Relaxed crystal structures

Cu2Te3 (C2/m), relaxed in vdW-DF-cx:
{"group": "C2/m", "cell": {"a": 7.227, "b": 3.912, "c": 16.079, "beta": 97.27}, "sites": [["Cu", "4i", 0.0484, 0, 0.1607], ["Cu", "4i", 0.1427, 0, 0.47], ["Te", "4i", 0.2337, 0, 0.7568], ["Te", "4i", 0.3194, 0, 0.0697], ["Te", "4i", 0.4254, 0, 0.3934]]}

Hf2Te3 (R-3), relaxed in vdW-DF-cx:
{"group": "R-3", "cell": {"a": 6.868, "c": 19.737}, "sites": [["Hf", "3a", 0, 0, 0], ["Hf", "3b", 0, 0, 0.5], ["Hf", "6c", 0, 0, 0.1599], ["Te", "18f", 0.0037, 0.3523, 0.9226]]}

Hf5Te4 (I4/m), relaxed in vdW-DF-cx:
{"group": "I4/m", "cell": {"a": 10.62, "c": 3.741}, "sites": [["Hf", "2a", 0, 0, 0], ["Hf", "8h", 0.3111, 0.3674, 0], ["Te", "8h", 0.0502, 0.2885, 0]]}

Ti5Te4 (I4/m), relaxed in vdW-DF-cx:
{"group": "I4/m", "cell": {"a": 10.087, "c": 3.685}, "sites": [["Ti", "2a", 0, 0, 0], ["Ti", "8h", 0.3138, 0.3758, 0], ["Te", "8h", 0.0566, 0.2821, 0]]}

In7Te (Fm-3m), relaxed in vdW-DF-cx:
{"group": "Fm-3m", "cell": {"a": 9.542}, "sites": [["In", "4a", 0, 0, 0], ["In", "24d", 0, 0.25, 0.25], ["Te", "4b", 0.5, 0.5, 0.5]]}

In7Te (Cmmm), relaxed in vdW-DF-cx:
{"group": "Cmmm", "cell": {"a": 4.401, "b": 44.701, "c": 4.568}, "sites": [["In", "2a", 0, 0, 0], ["In", "2c", 0.5, 0, 0.5], ["In", "4i", 0, 0.2221, 0], ["In", "4i", 0, 0.3359, 0], ["In", "4i", 0, 0.4424, 0], ["In", "4j", 0, 0.0583, 0.5], ["In", "4j", 0, 0.1637, 0.5], ["In", "4j", 0, 0.2784, 0.5], ["Te", "4i", 0, 0.1108, 0]]}

AgTe3 (Im-3m), relaxed in vdW-DF-cx:
{"group": "Im-3m", "cell": {"a": 6.053}, "sites": [["Ag", "2a", 0, 0, 0], ["Te", "6b", 0, 0.5, 0.5]]}
